Relaxed structures: amorphous Al0.9In0.1O0.91N0.39 on 4H-SiC

The learned potential PET-MAD made the insulator by melting and quenching. DFT then relaxed each cell, the stacks only partly.

A periodic stack with two interfaces, and hydrogen caps where the channel is cut (Al46C120H24In5N23O54Si120), relaxed in r2SCAN:
392
Lattice="9.2284 5.328 0 -9.2284 5.328 0 0 0 45.2033" pbc="T T T"
Si -0.01 0.011 0.03
Si 1.541 2.665 0.028
Si -3.12 5.344 0.01
Si 3.075 5.303 0.001
Si 6.198 5.339 -0.003
Si 4.612 7.975 0.02
Si 1.532 7.95 0.09
C -6.124 7.105 0.548
C -3.058 1.783 0.596
C -0.017 1.795 0.585
C -4.649 4.432 0.624
C 1.53 4.435 0.613
C -1.56 4.468 0.642
C 4.637 4.455 0.589
C 7.707 4.45 0.64
C -3.06 7.124 0.628
C 3.083 7.076 0.645
C 1.514 9.76 0.632
C -0.008 7.096 0.657
Si -3.07 1.778 2.5
Si -0.009 1.781 2.503
Si -4.622 4.44 2.51
Si -1.543 4.446 2.511
Si 1.534 4.439 2.513
Si 4.62 4.442 2.502
Si -6.139 7.102 2.487
Si -3.071 7.108 2.508
Si -0.008 7.099 2.526
Si 3.08 7.094 2.526
Si -1.533 9.769 2.525
Si 1.534 9.768 2.523
C -1.538 0.888 3.142
C 1.538 0.888 3.142
C -6.152 3.552 3.142
C -3.076 3.552 3.142
C 0 3.552 3.142
C 3.076 3.552 3.142
C 6.152 3.552 3.142
C -4.614 6.216 3.142
C -1.538 6.216 3.142
C 1.538 6.216 3.142
C 4.614 6.216 3.142
C 0 8.88 3.142
Si -1.538 0.888 5.036
Si 1.538 0.888 5.036
Si -6.152 3.552 5.036
Si -3.076 3.552 5.036
Si 0 3.552 5.036
Si 3.076 3.552 5.036
Si 6.152 3.552 5.036
Si -4.614 6.216 5.036
Si -1.538 6.216 5.036
Si 1.538 6.216 5.036
Si 4.614 6.216 5.036
Si 0 8.88 5.036
C -3.076 1.776 5.666
C 0 1.776 5.666
C 3.076 1.776 5.666
C -7.69 4.44 5.666
C -4.614 4.44 5.666
C -1.538 4.44 5.666
C 1.538 4.44 5.666
C 4.614 4.44 5.666
C 7.69 4.44 5.666
C -3.076 7.104 5.666
C 0 7.104 5.666
C 3.076 7.104 5.666
Si -3.076 1.776 7.554
Si 0 1.776 7.554
Si 3.076 1.776 7.554
Si -7.69 4.44 7.554
Si -4.614 4.44 7.554
Si -1.538 4.44 7.554
Si 1.538 4.44 7.554
Si 4.614 4.44 7.554
Si 7.69 4.44 7.554
Si -3.076 7.104 7.554
Si 0 7.104 7.554
Si 3.076 7.104 7.554
C 0 0 8.178
C -4.614 2.664 8.178
C -1.538 2.664 8.178
C 1.538 2.664 8.178
C 4.614 2.664 8.178
C -6.152 5.328 8.178
C -3.076 5.328 8.178
C 0 5.328 8.178
C 3.076 5.328 8.178
C 6.152 5.328 8.178
C -1.538 7.992 8.178
C 1.538 7.992 8.178
Si 0 0 10.071
Si -4.614 2.664 10.071
Si -1.538 2.664 10.071
Si 1.538 2.664 10.071
Si 4.614 2.664 10.071
Si -6.152 5.328 10.071
Si -3.076 5.328 10.071
Si 0 5.328 10.071
Si 3.076 5.328 10.071
Si 6.152 5.328 10.071
Si -1.538 7.992 10.071
Si 1.538 7.992 10.071
C -3.076 1.776 10.702
C 0 1.776 10.702
C 3.076 1.776 10.702
C -7.69 4.44 10.702
C -4.614 4.44 10.702
C -1.538 4.44 10.702
C 1.538 4.44 10.702
C 4.614 4.44 10.702
C 7.69 4.44 10.702
C -3.076 7.104 10.702
C 0 7.104 10.702
C 3.076 7.104 10.702
H -3.076 1.776 11.772
H 0 1.776 11.772
H 3.076 1.776 11.772
H -7.69 4.44 11.772
H -4.614 4.44 11.772
H -1.538 4.44 11.772
H 1.538 4.44 11.772
H 4.614 4.44 11.772
H 7.69 4.44 11.772
H -3.076 7.104 11.772
H 0 7.104 11.772
H 3.076 7.104 11.772
H -3.076 1.776 15.632
H 0 1.776 15.632
H 3.076 1.776 15.632
H -7.69 4.44 15.632
H -4.614 4.44 15.632
H -1.538 4.44 15.632
H 1.538 4.44 15.632
H 4.614 4.44 15.632
H 7.69 4.44 15.632
H -3.076 7.104 15.632
H 0 7.104 15.632
H 3.076 7.104 15.632
C -3.076 1.776 16.702
C 0 1.776 16.702
C 3.076 1.776 16.702
C -7.69 4.44 16.702
C -4.614 4.44 16.702
C -1.538 4.44 16.702
C 1.538 4.44 16.702
C 4.614 4.44 16.702
C 7.69 4.44 16.702
C -3.076 7.104 16.702
C 0 7.104 16.702
C 3.076 7.104 16.702
Si 0 0 17.333
Si -4.614 2.664 17.333
Si -1.538 2.664 17.333
Si 1.538 2.664 17.333
Si 4.614 2.664 17.333
Si -6.152 5.328 17.333
Si -3.076 5.328 17.333
Si 0 5.328 17.333
Si 3.076 5.328 17.333
Si 6.152 5.328 17.333
Si -1.538 7.992 17.333
Si 1.538 7.992 17.333
C 0 0 19.227
C -4.614 2.664 19.227
C -1.538 2.664 19.227
C 1.538 2.664 19.227
C 4.614 2.664 19.227
C -6.152 5.328 19.227
C -3.076 5.328 19.227
C 0 5.328 19.227
C 3.076 5.328 19.227
C 6.152 5.328 19.227
C -1.538 7.992 19.227
C 1.538 7.992 19.227
Si -3.076 1.776 19.85
Si 0 1.776 19.85
Si 3.076 1.776 19.85
Si -7.69 4.44 19.85
Si -4.614 4.44 19.85
Si -1.538 4.44 19.85
Si 1.538 4.44 19.85
Si 4.614 4.44 19.85
Si 7.69 4.44 19.85
Si -3.076 7.104 19.85
Si 0 7.104 19.85
Si 3.076 7.104 19.85
C -3.076 1.776 21.738
C 0 1.776 21.738
C 3.076 1.776 21.738
C -7.69 4.44 21.738
C -4.614 4.44 21.738
C -1.538 4.44 21.738
C 1.538 4.44 21.738
C 4.614 4.44 21.738
C 7.69 4.44 21.738
C -3.076 7.104 21.738
C 0 7.104 21.738
C 3.076 7.104 21.738
Si -1.538 0.888 22.369
Si 1.538 0.888 22.369
Si -6.152 3.552 22.369
Si -3.076 3.552 22.369
Si 0 3.552 22.369
Si 3.076 3.552 22.369
Si 6.152 3.552 22.369
Si -4.614 6.216 22.369
Si -1.538 6.216 22.369
Si 1.538 6.216 22.369
Si 4.614 6.216 22.369
Si 0 8.88 22.369
C -1.538 0.888 24.262
C 1.538 0.888 24.262
C -6.152 3.552 24.262
C -3.076 3.552 24.262
C 0 3.552 24.262
C 3.076 3.552 24.262
C 6.152 3.552 24.262
C -4.614 6.216 24.262
C -1.538 6.216 24.262
C 1.538 6.216 24.262
C 4.614 6.216 24.262
C 0 8.88 24.262
Si -3.074 1.774 24.907
Si -0.001 1.774 24.879
Si -7.685 4.437 24.898
Si -4.608 4.432 24.879
Si -1.534 4.43 24.884
Si 1.537 4.438 24.88
Si 4.604 4.442 24.909
Si 7.685 4.443 24.913
Si -6.149 7.095 24.897
Si -3.076 7.106 24.887
Si -0.007 7.104 24.878
Si 3.078 7.11 24.936
C -4.577 4.421 26.736
C 0.011 1.768 26.751
C -7.678 4.434 26.781
C -1.515 4.414 26.768
C 1.526 4.431 26.765
C 4.57 4.437 26.805
C 7.674 4.451 26.831
C -6.142 7.07 26.798
C -3.078 7.107 26.778
C -0.025 7.099 26.752
C 6.161 7.095 26.796
C 3.068 7.125 26.894
Si 1.551 2.637 27.335
Si -3.044 5.315 27.341
Si -0.005 5.334 27.345
Si -1.506 2.632 27.446
Si -9.2 5.337 27.387
Si -6.104 5.266 27.421
Si -4.623 7.981 27.412
Si -1.552 7.995 27.388
Si -4.568 2.681 27.455
Si 3.023 5.327 27.454
Si 6.083 5.337 27.474
Si 1.471 8.014 27.452
O 0.148 0.16 29.015
O 1.529 2.669 29.003
O -5.878 5.066 29.005
O -2.95 5.228 28.978
O -0.028 5.408 29.038
O -4.54 8.007 29.037
O 1.073 8.06 29.034
O -4.308 2.776 29.119
O 2.73 5.269 29.094
O -1.571 8.017 29.097
N -1.408 2.597 29.194
N 5.946 5.393 29.198
Al -2.895 1.77 29.936
Al -4.415 4.689 29.954
Al -0.187 7.083 30.032
Al 0.246 1.853 30.103
Al 6.633 3.893 30.056
Al 1.642 4.144 30.065
Al -1.419 4.347 30.122
Al 0.428 9.786 30.532
Al 4.166 2.484 30.682
O 0.157 3.601 30.912
In 4.025 5.838 30.919
O 7.905 4.609 31.028
O -1.214 6.006 31.093
N -3.152 4.117 31.245
O -5.096 6.107 31.197
N 3.036 3.852 31.291
N 0.947 0.682 31.374
O 0.527 8.111 31.355
O -3.506 8.422 31.371
N 6.129 6.66 31.796
N 3.425 7.607 31.893
Al -2.4 5.487 32.247
Al -4.118 2.877 32.3
Al 7.511 5.599 32.472
Al 1.748 7.724 32.642
Al -5.075 5.756 32.915
Al -8.033 5.736 33.115
Al -3.283 8.341 33.137
In 2.664 4.181 33.338
N 1.54 5.998 33.477
N -3.469 6.538 33.49
O -1.853 9.262 33.526
O -4.563 4.143 33.647
O -1.826 4.575 33.696
O -6.466 6.372 33.828
N 1.327 9.217 33.84
N -0.523 0.798 33.9
O 4.731 4.07 33.874
In 0.038 5.051 34.391
Al -0.436 9.605 34.493
Al -3.301 4.977 34.604
Al -0.544 1.863 35.412
N 2.706 3.364 35.55
Al 4.377 4.074 35.588
Al -6.409 6.739 35.638
Al 1.898 9.047 35.62
N -0.422 3.696 35.951
N 1.058 1.384 36.303
O 6.036 3.859 36.3
O -3.228 4.653 36.331
O -6.113 4.843 36.325
N 0.016 9.242 36.275
O 1.842 7.41 36.416
O 4.325 5.709 36.45
O -4.553 6.887 36.457
O -1.581 0.938 36.669
O -1.379 6.634 36.739
Al 1.268 3.256 36.785
Al -1.567 4.755 36.978
Al 6.085 5.521 37.001
Al -2.983 7.577 37.025
Al 0.138 7.62 37.109
Al 0.056 0.152 37.219
Al 2.763 6.157 37.247
Al -4.777 5.359 37.439
O 1.426 5.015 37.591
O 1.075 2.747 38.622
O -1.175 4.42 38.689
O 5.826 5.409 38.702
O -3.05 7.965 38.73
O -3.617 2.809 38.779
O -3.645 5.481 38.832
O -5.864 6.455 38.839
O 0.378 7.694 38.85
O -8.631 5.199 38.901
O 3.122 6.759 38.889
Al 0.589 4.359 39.095
Al 1.691 1.271 39.385
Al 4.858 6.749 39.45
Al -2.764 4.105 39.52
Al -4.355 7.029 39.71
Al 6.254 4.09 39.802
Al 1.644 6.891 39.965
Al 0.092 9.124 40.021
N 1.248 5.189 40.534
O 4.775 3.479 40.563
N -1.487 9.573 40.853
O 1.481 1.296 41.099
N 4.996 6.439 41.199
O -2.577 3.748 41.261
N 1.177 8.175 41.253
O -4.191 6.467 41.368
O -5.238 3.807 41.522
O -1.521 6.305 41.616
Al -3.874 2.65 42.005
In 4.669 4.728 42.255
In 1.411 4.364 42.378
Al -4.794 5.264 42.442
Al -0.097 7.107 42.494
Al 2.501 8.729 42.465
Al -1.722 4.668 42.61
Al -2.9 7.084 42.563
Al 1.433 0.959 42.745
Al -1.427 9.824 42.657
N -6.412 5.197 43.397
N -1.442 8.115 43.446
O -0.018 0.068 43.495
O 1.508 2.565 43.545
O -1.656 2.988 43.511
O 3.043 5.122 43.547
O 6.392 5.253 43.541
N -3.237 5.421 43.503
N -0.086 5.382 43.457
O -4.297 8.108 43.483
O 4.531 7.952 43.604
O 1.517 7.833 43.664
Si -1.567 2.74 45.122
Si -4.546 8.018 45.132
Si -6.193 5.292 45.159
Si -0.024 5.335 45.187
Si -1.51 8.009 45.184

A periodic stack with two interfaces, and hydrogen caps where the channel is cut (Al46C120H24In5N23O54Si120), relaxed in r2SCAN:
392
Lattice="9.2284 5.328 0 -9.2284 5.328 0 0 0 44.6025" pbc="T T T"
Si -1.568 2.624 0.047
Si -6.136 5.327 0.005
Si 3.056 5.274 0.012
Si -1.541 7.953 0.013
Si 1.536 7.982 0.027
Si -3.064 5.276 0.056
Si 0.008 5.261 0.085
C -0.003 1.74 0.562
C 4.61 4.423 0.638
C -6.14 7.085 0.633
C -3.073 7.07 0.584
C 0.004 7.074 0.61
C 3.066 7.085 0.598
C 6.137 7.075 0.633
C -1.555 9.74 0.571
C 1.543 9.752 0.611
C -4.608 4.42 0.659
C -1.537 4.404 0.669
C 1.537 4.408 0.681
Si 0 1.765 2.492
Si -4.612 4.435 2.529
Si -1.539 4.43 2.543
Si 1.543 4.432 2.537
Si 4.614 4.438 2.507
Si 7.682 4.437 2.487
Si -6.149 7.104 2.51
Si -3.078 7.101 2.507
Si 0.004 7.101 2.523
Si 3.075 7.101 2.512
Si 6.147 7.095 2.513
Si 1.539 9.766 2.509
C -1.538 0.888 3.142
C 1.538 0.888 3.142
C -6.152 3.552 3.142
C -3.076 3.552 3.142
C 0 3.552 3.142
C 3.076 3.552 3.142
C 6.152 3.552 3.142
C -4.614 6.216 3.142
C -1.538 6.216 3.142
C 1.538 6.216 3.142
C 4.614 6.216 3.142
C 0 8.88 3.142
Si -1.538 0.888 5.036
Si 1.538 0.888 5.036
Si -6.152 3.552 5.036
Si -3.076 3.552 5.036
Si 0 3.552 5.036
Si 3.076 3.552 5.036
Si 6.152 3.552 5.036
Si -4.614 6.216 5.036
Si -1.538 6.216 5.036
Si 1.538 6.216 5.036
Si 4.614 6.216 5.036
Si 0 8.88 5.036
C -3.076 1.776 5.666
C 0 1.776 5.666
C 3.076 1.776 5.666
C -7.69 4.44 5.666
C -4.614 4.44 5.666
C -1.538 4.44 5.666
C 1.538 4.44 5.666
C 4.614 4.44 5.666
C 7.69 4.44 5.666
C -3.076 7.104 5.666
C 0 7.104 5.666
C 3.076 7.104 5.666
Si -3.076 1.776 7.554
Si 0 1.776 7.554
Si 3.076 1.776 7.554
Si -7.69 4.44 7.554
Si -4.614 4.44 7.554
Si -1.538 4.44 7.554
Si 1.538 4.44 7.554
Si 4.614 4.44 7.554
Si 7.69 4.44 7.554
Si -3.076 7.104 7.554
Si 0 7.104 7.554
Si 3.076 7.104 7.554
C 0 0 8.178
C -4.614 2.664 8.178
C -1.538 2.664 8.178
C 1.538 2.664 8.178
C 4.614 2.664 8.178
C -6.152 5.328 8.178
C -3.076 5.328 8.178
C 0 5.328 8.178
C 3.076 5.328 8.178
C 6.152 5.328 8.178
C -1.538 7.992 8.178
C 1.538 7.992 8.178
Si 0 0 10.071
Si -4.614 2.664 10.071
Si -1.538 2.664 10.071
Si 1.538 2.664 10.071
Si 4.614 2.664 10.071
Si -6.152 5.328 10.071
Si -3.076 5.328 10.071
Si 0 5.328 10.071
Si 3.076 5.328 10.071
Si 6.152 5.328 10.071
Si -1.538 7.992 10.071
Si 1.538 7.992 10.071
C -3.076 1.776 10.702
C 0 1.776 10.702
C 3.076 1.776 10.702
C -7.69 4.44 10.702
C -4.614 4.44 10.702
C -1.538 4.44 10.702
C 1.538 4.44 10.702
C 4.614 4.44 10.702
C 7.69 4.44 10.702
C -3.076 7.104 10.702
C 0 7.104 10.702
C 3.076 7.104 10.702
H -3.076 1.776 11.772
H 0 1.776 11.772
H 3.076 1.776 11.772
H -7.69 4.44 11.772
H -4.614 4.44 11.772
H -1.538 4.44 11.772
H 1.538 4.44 11.772
H 4.614 4.44 11.772
H 7.69 4.44 11.772
H -3.076 7.104 11.772
H 0 7.104 11.772
H 3.076 7.104 11.772
H -3.076 1.776 15.632
H 0 1.776 15.632
H 3.076 1.776 15.632
H -7.69 4.44 15.632
H -4.614 4.44 15.632
H -1.538 4.44 15.632
H 1.538 4.44 15.632
H 4.614 4.44 15.632
H 7.69 4.44 15.632
H -3.076 7.104 15.632
H 0 7.104 15.632
H 3.076 7.104 15.632
C -3.076 1.776 16.702
C 0 1.776 16.702
C 3.076 1.776 16.702
C -7.69 4.44 16.702
C -4.614 4.44 16.702
C -1.538 4.44 16.702
C 1.538 4.44 16.702
C 4.614 4.44 16.702
C 7.69 4.44 16.702
C -3.076 7.104 16.702
C 0 7.104 16.702
C 3.076 7.104 16.702
Si 0 0 17.333
Si -4.614 2.664 17.333
Si -1.538 2.664 17.333
Si 1.538 2.664 17.333
Si 4.614 2.664 17.333
Si -6.152 5.328 17.333
Si -3.076 5.328 17.333
Si 0 5.328 17.333
Si 3.076 5.328 17.333
Si 6.152 5.328 17.333
Si -1.538 7.992 17.333
Si 1.538 7.992 17.333
C 0 0 19.227
C -4.614 2.664 19.227
C -1.538 2.664 19.227
C 1.538 2.664 19.227
C 4.614 2.664 19.227
C -6.152 5.328 19.227
C -3.076 5.328 19.227
C 0 5.328 19.227
C 3.076 5.328 19.227
C 6.152 5.328 19.227
C -1.538 7.992 19.227
C 1.538 7.992 19.227
Si -3.076 1.776 19.85
Si 0 1.776 19.85
Si 3.076 1.776 19.85
Si -7.69 4.44 19.85
Si -4.614 4.44 19.85
Si -1.538 4.44 19.85
Si 1.538 4.44 19.85
Si 4.614 4.44 19.85
Si 7.69 4.44 19.85
Si -3.076 7.104 19.85
Si 0 7.104 19.85
Si 3.076 7.104 19.85
C -3.076 1.776 21.738
C 0 1.776 21.738
C 3.076 1.776 21.738
C -7.69 4.44 21.738
C -4.614 4.44 21.738
C -1.538 4.44 21.738
C 1.538 4.44 21.738
C 4.614 4.44 21.738
C 7.69 4.44 21.738
C -3.076 7.104 21.738
C 0 7.104 21.738
C 3.076 7.104 21.738
Si -1.538 0.888 22.369
Si 1.538 0.888 22.369
Si -6.152 3.552 22.369
Si -3.076 3.552 22.369
Si 0 3.552 22.369
Si 3.076 3.552 22.369
Si 6.152 3.552 22.369
Si -4.614 6.216 22.369
Si -1.538 6.216 22.369
Si 1.538 6.216 22.369
Si 4.614 6.216 22.369
Si 0 8.88 22.369
C -1.538 0.888 24.262
C 1.538 0.888 24.262
C -6.152 3.552 24.262
C -3.076 3.552 24.262
C 0 3.552 24.262
C 3.076 3.552 24.262
C 6.152 3.552 24.262
C -4.614 6.216 24.262
C -1.538 6.216 24.262
C 1.538 6.216 24.262
C 4.614 6.216 24.262
C 0 8.88 24.262
Si -3.071 1.778 24.887
Si -0.001 1.778 24.883
Si -7.691 4.439 24.879
Si -4.609 4.447 24.902
Si -1.54 4.441 24.912
Si 1.526 4.444 24.891
Si 4.612 4.447 24.88
Si 7.688 4.449 24.893
Si -6.14 7.103 24.887
Si -3.073 7.104 24.922
Si -0.003 7.104 24.911
Si 3.076 7.107 24.878
C 3.084 7.126 26.742
C -3.057 1.795 26.773
C 0.014 1.788 26.763
C -7.694 4.455 26.752
C -4.607 4.469 26.8
C -1.552 4.451 26.796
C 1.505 4.455 26.767
C 4.6 4.476 26.753
C 7.681 4.495 26.798
C -6.113 7.111 26.78
C -3.065 7.138 26.848
C -0.007 7.13 26.811
Si 0.016 0.031 27.373
Si -4.598 2.681 27.367
Si -1.511 2.672 27.43
Si 1.567 2.665 27.354
Si 4.626 2.723 27.407
Si -6.156 5.331 27.378
Si 3.031 5.356 27.367
Si 6.122 5.37 27.386
Si 1.561 8.004 27.401
Si -1.527 8.069 27.446
Si -3.071 5.349 27.518
Si -0.042 5.345 27.465
N 1.648 2.596 29.054
N -4.552 2.671 29.09
O 4.617 2.984 29.067
O -6.301 5.231 29.05
O -9.117 5.334 29.062
N 2.954 5.369 29.087
O 5.978 5.387 29.089
N 1.614 8.014 29.13
N -1.463 2.683 29.177
N -2.993 5.311 29.249
N -0.092 5.361 29.235
N -1.518 8.234 29.192
Al -3.055 3.563 29.843
Al 0.236 3.517 29.894
Al 3.051 3.622 29.941
Al 4.394 6.225 29.867
Al -1.712 6.498 29.936
Al 0.16 8.901 29.947
Al -6.065 3.557 29.954
Al -7.595 6.244 30.008
Al 1.426 6.239 29.991
Al 6.101 3.678 30.128
Al -1.503 1.369 30.546
O 1.58 4.293 31.044
O -7.863 4.609 31.033
O 0.143 1.966 31.142
O 4.574 4.644 31.069
O -6.085 7.115 31.092
O 3.395 7.247 31.11
O -3.075 7.328 31.07
O 0.162 7.26 31.142
O 7.468 5.018 31.239
O -4.919 4.41 31.289
N -2.839 2.61 31.515
Al -4.495 6.241 31.465
Al -4.683 2.768 32.203
In 1.85 2.758 32.587
Al 4.312 5.059 32.8
Al 1.29 9.891 32.776
Al -0.111 7.22 32.886
Al 7.525 4.853 33.014
In -1.662 3.079 33.207
O -0.27 9.042 33.23
O -1.365 6.123 33.27
O -4.244 6.156 33.313
O 2.721 9.015 33.396
O 5.875 4.575 33.585
N -7.665 6.177 33.615
N 2.996 4.152 33.726
N 4.417 6.823 33.655
O 1.307 6.605 33.8
O 0.276 3.561 33.97
N -1.591 1.079 34.138
Al -2.738 5.875 34.239
Al 2.771 7.525 34.346
In -5.909 5.562 34.478
Al 1.265 4.993 34.611
O -2.778 4.128 34.707
Al 5.87 6.192 34.731
In 0.212 1.555 35.105
Al 3.854 3.956 35.333
O -2.636 6.54 35.919
O 3.841 2.38 36.066
O -4.877 5.037 36.139
O 5.191 5.018 36.067
O 2.603 5.064 36.05
O 0.119 5.315 36.086
N 2.802 7.83 36.116
Al -3.603 3.777 36.294
O 5.632 7.323 36.3
Al 3.902 6.484 36.661
Al -4.204 6.556 36.785
N 1.167 1.535 36.877
Al -1.377 5.616 37.081
Al 1.348 4.962 37.412
Al 2.641 2.252 37.693
Al 1.947 8.156 37.687
N -2.775 4.499 37.846
Al 6.123 5.492 37.782
O 0.367 9.195 37.986
Al 0.44 0.394 38.088
O -1.403 0.817 38.058
O 2.555 3.911 38.326
O 4.487 6.064 38.322
O 1.822 6.451 38.322
O -1.355 6.873 38.287
O -0.123 4.361 38.351
O 6.429 3.889 38.529
N -4.947 6.859 38.471
O -6.012 3.653 38.653
Al -1.095 8.478 38.79
In -1.674 2.848 38.89
Al -5.905 5.361 39.316
O -7.506 6.022 39.268
Al 5.029 3.035 39.41
Al 3.071 5.508 39.515
Al -3.102 5.604 39.586
Al -4.735 2.942 39.82
Al 0.027 4.911 39.995
N -3.044 2.331 40.334
O 4.239 4.269 40.418
N -4.583 4.745 40.445
O -3.276 7.333 40.442
O 3.404 7.053 40.548
O 1.623 5.231 40.619
O -0.652 8.415 40.583
N -1.564 5.492 40.705
O -0.069 3.469 41.049
Al -1.824 7.174 41.342
Al -1.397 4.22 42.059
Al 1.404 4.216 42.102
Al 6.12 7.09 42.067
Al 4.549 4.387 42.193
Al -4.614 4.561 42.247
Al 3.034 7.038 42.247
Al 0.049 8.867 42.16
N -4.679 2.714 42.837
N 5.962 5.418 42.788
N 2.966 5.271 42.87
O -1.337 7.879 42.923
O 1.51 7.95 42.866
O 0.041 10.391 42.921
O -1.787 2.697 42.984
O 1.663 2.756 42.997
O 4.697 2.814 42.961
O -0.034 5.044 43.04
O -3.01 5.095 42.981
O -5.981 5.295 43.002
Si 6.117 5.313 44.498
Si 0.001 10.611 44.541
Si 1.568 2.637 44.589
Si -4.62 7.987 44.57
Si 4.614 7.986 44.597
